Relaxed crystal structures

RbTl2I3 (I4/mmm), relaxed in HSEsol:
{"group": "I4/mmm", "cell": {"a": 4.968, "c": 21.222}, "sites": [["Rb", "2a", 0, 0, 0], ["Tl", "4e", 0, 0, 0.333], ["I", "2b", 0, 0, 0.5], ["I", "4e", 0, 0, 0.1705]]}

Rb2PdI6 (Fm-3m), relaxed in HSEsol:
{"group": "Fm-3m", "cell": {"a": 11.146}, "sites": [["Rb", "8c", 0.25, 0.25, 0.25], ["Pd", "4a", 0, 0, 0], ["I", "24e", 0.2381, 0, 0]]}

RbAuI3 (C2/m), relaxed in HSEsol:
{"group": "I2/m", "cell": {"a": 8.751, "b": 7.842, "c": 12.057, "beta": 102.92}, "sites": [["Rb", "4i", 0.5031, 0, 0.2801], ["Au", "2a", 0, 0, 0], ["Au", "2c", 0, 0, 0.5], ["I", "8j", 0.2198, 0.2364, 0.0425], ["I", "4i", 0.9222, 0, 0.2812]]}

Rb2SnI6 (Fm-3m), relaxed in HSEsol:
{"group": "Fm-3m", "cell": {"a": 11.51}, "sites": [["Rb", "8c", 0.25, 0.25, 0.25], ["Sn", "4a", 0, 0, 0], ["I", "24e", 0.2463, 0, 0]]}

RbKPdI6 (F-43m), relaxed in HSEsol:
{"group": "F-43m", "cell": {"a": 11.101}, "sites": [["Rb", "4c", 0.25, 0.25, 0.25], ["K", "4d", 0.75, 0.75, 0.75], ["Pd", "4a", 0, 0, 0], ["I", "24f", 0.2389, 0, 0]]}

Rb2PdI4Br2 (I4/mmm), relaxed in HSEsol:
{"group": "I4/mmm", "cell": {"a": 7.752, "c": 10.815}, "sites": [["Rb", "4d", 0, 0.5, 0.25], ["Pd", "2a", 0, 0, 0], ["Br", "4e", 0, 0, 0.2273], ["I", "8h", 0.2418, 0.2418, 0]]}

RbKPdI6 (I-4), relaxed in HSEsol:
{"group": "I-4", "cell": {"a": 7.528, "c": 11.807}, "sites": [["Rb", "2c", 0, 0.5, 0.25], ["K", "2d", 0, 0.5, 0.75], ["Pd", "2a", 0, 0, 0], ["I", "4e", 0, 0, 0.2252], ["I", "8g", 0.2924, 0.1997, 0.0028]]}

Rb2PdI6 (I4/m), relaxed in HSEsol:
{"group": "I4/m", "cell": {"a": 7.636, "c": 11.747}, "sites": [["Rb", "4d", 0, 0.5, 0.25], ["Pd", "2a", 0, 0, 0], ["I", "4e", 0, 0, 0.2265], ["I", "8h", 0.2819, 0.2054, 0]]}

CsRbPdI6 (F-43m), relaxed in HSEsol:
{"group": "F-43m", "cell": {"a": 11.222}, "sites": [["Rb", "4c", 0.25, 0.25, 0.25], ["Cs", "4d", 0.75, 0.75, 0.75], ["Pd", "4a", 0, 0, 0], ["I", "24f", 0.2368, 0, 0]]}

RbSnI3 (Pm-3m), relaxed in HSEsol:
{"group": "Pm-3m", "cell": {"a": 6.149}, "sites": [["Rb", "1a", 0, 0, 0], ["Sn", "1b", 0.5, 0.5, 0.5], ["I", "3c", 0, 0.5, 0.5]]}

Rb2CuAuI6 (C2/m), relaxed in HSEsol:
{"group": "I2/m", "cell": {"a": 8.697, "b": 7.811, "c": 11.917, "beta": 102.58}, "sites": [["Rb", "4i", 0.5101, 0, 0.2791], ["Au", "2a", 0, 0, 0], ["Cu", "2c", 0, 0, 0.5], ["I", "8j", 0.2202, 0.2369, 0.0483], ["I", "4i", 0.9308, 0, 0.2915]]}
